Relaxed structures: MgZr3N

In MgZr3N, every Zr atom was replaced by Ti or Hf. Each began in the structure of MgZr3N, and the atoms and the lattice relaxed within its symmetry.

MgZr3N (Pm-3m), relaxed in LDA (Quantum ESPRESSO):
{"group": "Pm-3m", "cell": {"a": 4.445}, "sites": [["Mg", "1a", 0, 0, 0], ["N", "1b", 0.5, 0.5, 0.5], ["Zr", "3c", 0, 0.5, 0.5]]}

MgZr3N (Pm-3m), relaxed in LAK (VASP):
{"group": "Pm-3m", "cell": {"a": 4.565}, "sites": [["Mg", "1a", 0, 0, 0], ["N", "1b", 0.5, 0.5, 0.5], ["Zr", "3c", 0, 0.5, 0.5]]}

MgZr3N (Pm-3m), relaxed in mBEEF (VASP):
{"group": "Pm-3m", "cell": {"a": 4.5}, "sites": [["Mg", "1a", 0, 0, 0], ["N", "1b", 0.5, 0.5, 0.5], ["Zr", "3c", 0, 0.5, 0.5]]}

MgTi3N (Pm-3m), relaxed in LDA (Quantum ESPRESSO):
{"group": "Pm-3m", "cell": {"a": 4.112}, "sites": [["Mg", "1a", 0, 0, 0], ["N", "1b", 0.5, 0.5, 0.5], ["Ti", "3c", 0, 0.5, 0.5]]}

MgTi3N (Pm-3m), relaxed in mBEEF (VASP):
{"group": "Pm-3m", "cell": {"a": 4.164}, "sites": [["Mg", "1a", 0, 0, 0], ["N", "1b", 0.5, 0.5, 0.5], ["Ti", "3c", 0, 0.5, 0.5]]}

MgHf3N (Pm-3m), relaxed in LDA (Quantum ESPRESSO):
{"group": "Pm-3m", "cell": {"a": 4.384}, "sites": [["Hf", "3c", 0, 0.5, 0.5], ["Mg", "1a", 0, 0, 0], ["N", "1b", 0.5, 0.5, 0.5]]}

MgHf3N (Pm-3m), relaxed in LAK (VASP):
{"group": "Pm-3m", "cell": {"a": 4.483}, "sites": [["Hf", "3c", 0, 0.5, 0.5], ["Mg", "1a", 0, 0, 0], ["N", "1b", 0.5, 0.5, 0.5]]}

MgHf3N (Pm-3m), relaxed in mBEEF (VASP):
{"group": "Pm-3m", "cell": {"a": 4.412}, "sites": [["Hf", "3c", 0, 0.5, 0.5], ["Mg", "1a", 0, 0, 0], ["N", "1b", 0.5, 0.5, 0.5]]}

MgTi3N (Pm-3m), held on the lattice of MgZr3N, relaxed in r2SCAN (VASP):
{"group": "Pm-3m", "cell": {"a": 4.519}, "sites": [["Mg", "1a", 0, 0, 0], ["N", "1b", 0.5, 0.5, 0.5], ["Ti", "3c", 0, 0.5, 0.5]]}

MgTi3N (Pm-3m), held on the lattice of MgZr3N, relaxed in PBEsol (VASP):
{"group": "Pm-3m", "cell": {"a": 4.482}, "sites": [["Mg", "1a", 0, 0, 0], ["N", "1b", 0.5, 0.5, 0.5], ["Ti", "3c", 0, 0.5, 0.5]]}

MgTi3N (Pm-3m), held on the lattice of MgZr3N, relaxed in LDA (Quantum ESPRESSO):
{"group": "Pm-3m", "cell": {"a": 4.445}, "sites": [["Mg", "1a", 0, 0, 0], ["N", "1b", 0.5, 0.5, 0.5], ["Ti", "3c", 0, 0.5, 0.5]]}

MgTi3N (Pm-3m), held on the lattice of MgZr3N, relaxed in mBEEF (VASP):
{"group": "Pm-3m", "cell": {"a": 4.5}, "sites": [["Mg", "1a", 0, 0, 0], ["N", "1b", 0.5, 0.5, 0.5], ["Ti", "3c", 0, 0.5, 0.5]]}
